Relaxed crystal structures

CuV2S4 (Fd-3m), relaxed in r2SCAN+rVV10:
{"group": "Fd-3m", "origin": 2, "cell": {"a": 9.822}, "sites": [["Cu", "8a", 0.125, 0.125, 0.125], ["V", "16d", 0.5, 0.5, 0.5], ["S", "32e", 0.2555, 0.2555, 0.2555]]}

LiV2S4 (F-43m), relaxed in r2SCAN+rVV10:
{"group": "F-43m", "cell": {"a": 9.922}, "sites": [["Li", "4a", 0, 0, 0], ["Li", "4c", 0.25, 0.25, 0.25], ["V", "16e", 0.6176, 0.6176, 0.6176], ["S", "16e", 0.38, 0.38, 0.38], ["S", "16e", 0.8637, 0.8637, 0.8637]]}

Cu2CrV3S8 (R-3m), relaxed in r2SCAN+rVV10:
{"group": "R-3m", "cell": {"a": 6.836, "c": 17.486}, "sites": [["Cr", "3a", 0, 0, 0], ["V", "9d", 0.5, 0, 0.5], ["Cu", "6c", 0, 0, 0.3731], ["S", "6c", 0, 0, 0.245], ["S", "18h", 0.1577, -0.1577, 0.0846]]}

Cu2MnV3S8 (R-3m), relaxed in r2SCAN+rVV10:
{"group": "R-3m", "cell": {"a": 6.866, "c": 17.39}, "sites": [["Mn", "3a", 0, 0, 0], ["V", "9d", 0.5, 0, 0.5], ["Cu", "6c", 0, 0, 0.3721], ["S", "6c", 0, 0, 0.244], ["S", "18h", 0.158, -0.158, 0.0844]]}

Cu2MnV3S8 (R3m), relaxed in r2SCAN+rVV10:
{"group": "R3m", "cell": {"a": 6.872, "c": 17.305}, "sites": [["Cu", "3a", 0, 0, 0], ["Cu", "3a", 0, 0, 0.2544], ["Mn", "3a", 0, 0, 0.6166], ["V", "9b", 0.1781, 0.8219, 0.4562], ["S", "3a", 0, 0, 0.3847], ["S", "3a", 0, 0, 0.8724], ["S", "9b", 0.1565, 0.8435, 0.7048], ["S", "9b", 0.1735, 0.8265, 0.202]]}

Ag2MnV3S8 (R3m), relaxed in r2SCAN+rVV10:
{"group": "R3m", "cell": {"a": 7.062, "c": 17.938}, "sites": [["Ag", "3a", 0, 0, 0.3704], ["Ag", "3a", 0, 0, 0.6266], ["Mn", "3a", 0, 0, 0.9832], ["V", "9b", 0.1784, 0.8216, 0.825], ["S", "3a", 0, 0, 0.7609], ["S", "3a", 0, 0, 0.2356], ["S", "9b", 0.1463, 0.8537, 0.0746], ["S", "9b", 0.8475, 0.1525, 0.9003]]}

Ag2MnV3S8 (P213), relaxed in r2SCAN+rVV10:
{"group": "P2_13", "cell": {"a": 10.111}, "sites": [["Ag", "4a", 0.0076, 0.0076, 0.0076], ["Ag", "4a", 0.2371, 0.2371, 0.2371], ["Mn", "4a", 0.6329, 0.6329, 0.6329], ["V", "12b", 0.6182, 0.1084, 0.1255], ["S", "4a", 0.3757, 0.3757, 0.3757], ["S", "12b", 0.3897, 0.8964, 0.8845], ["S", "4a", 0.8667, 0.8667, 0.8667], ["S", "12b", 0.8525, 0.3578, 0.3662]]}

Ag2CrV3S8 (R3m), relaxed in r2SCAN+rVV10:
{"group": "R3m", "cell": {"a": 7.053, "c": 17.93}, "sites": [["Ag", "3a", 0, 0, 0.3704], ["Ag", "3a", 0, 0, 0.6248], ["Cr", "3a", 0, 0, 0.9798], ["V", "9b", 0.1788, 0.8212, 0.8233], ["S", "3a", 0, 0, 0.759], ["S", "3a", 0, 0, 0.2348], ["S", "9b", 0.1453, 0.8547, 0.0727], ["S", "9b", 0.8464, 0.1536, 0.8968]]}

Ag4Mn3V5S16 (P1), relaxed in r2SCAN+rVV10:
{"group": "P1", "cell": {"a": 7.13, "b": 7.237, "c": 10.044, "alpha": 90.22, "beta": 89, "gamma": 91.43}, "sites": [["Ag", "1a", 0.25, 0.25, 0.375], ["Ag", "1a", 0.7643, 0.2564, 0.6128], ["Ag", "1a", 0.7588, 0.7901, 0.861], ["Ag", "1a", 0.2635, 0.7831, 0.1146], ["Mn", "1a", 0.7572, 0.0007, 0.2488], ["Mn", "1a", 0.0068, 0.7549, 0.4936], ["Mn", "1a", 0.2597, 0.0166, 0.7485], ["V", "1a", 0.9965, 0.2812, -0.0015], ["V", "1a", 0.5302, 0.2795, 0.0024], ["V", "1a", 0.7576, 0.5002, 0.2305], ["V", "1a", 0.5041, 0.7478, 0.499], ["V", "1a", 0.259, 0.5082, 0.7495], ["S", "1a", 0.9782, 0.2568, 0.234], ["S", "1a", 0.5367, 0.2473, 0.2383], ["S", "1a", 0.2591, 0.9765, 0.5121], ["S", "1a", 0.2488, 0.5333, 0.5059], ["S", "1a", 0.7607, 0.9726, 0.4833], ["S", "1a", 0.7584, 0.5327, 0.4765], ["S", "1a", 0.0354, 0.257, 0.7579], ["S", "1a", 0.4867, 0.2631, 0.7597], ["S", "1a", 0.039, 0.7613, 0.7295], ["S", "1a", 0.4773, 0.7695, 0.7355], ["S", "1a", 0.7569, 0.0426, 0.0149], ["S", "1a", 0.7651, 0.5106, -0.0033], ["S", "1a", 0.2559, 0.0599, 0.9819], ["S", "1a", 0.2683, 0.4918, 0.989], ["S", "1a", 0.9823, 0.7613, 0.2573], ["S", "1a", 0.535, 0.7499, 0.2573]]}

MnV2S4 (C2/m), relaxed in r2SCAN+rVV10:
{"group": "C2/m", "cell": {"a": 12.799, "b": 3.494, "c": 5.89, "beta": 114.97}, "sites": [["Mn", "2a", 0, 0, 0], ["V", "4i", 0.2573, 0, 0.2926], ["S", "4i", 0.122, 0, 0.4634], ["S", "4i", 0.3588, 0, 0.0157]]}

Ag2MnV3Se2S6 (R3m), relaxed in r2SCAN+rVV10:
{"group": "R3m", "cell": {"a": 7.206, "c": 17.892}, "sites": [["Ag", "3a", 0, 0, 0.3795], ["Ag", "3a", 0, 0, 0.6014], ["Mn", "3a", 0, 0, 0.9714], ["V", "9b", 0.1802, 0.8198, 0.8149], ["Se", "3a", 0, 0, 0.7429], ["Se", "3a", 0, 0, 0.2348], ["S", "9b", 0.1437, 0.8563, 0.0652], ["S", "9b", 0.8501, 0.1499, 0.8866]]}
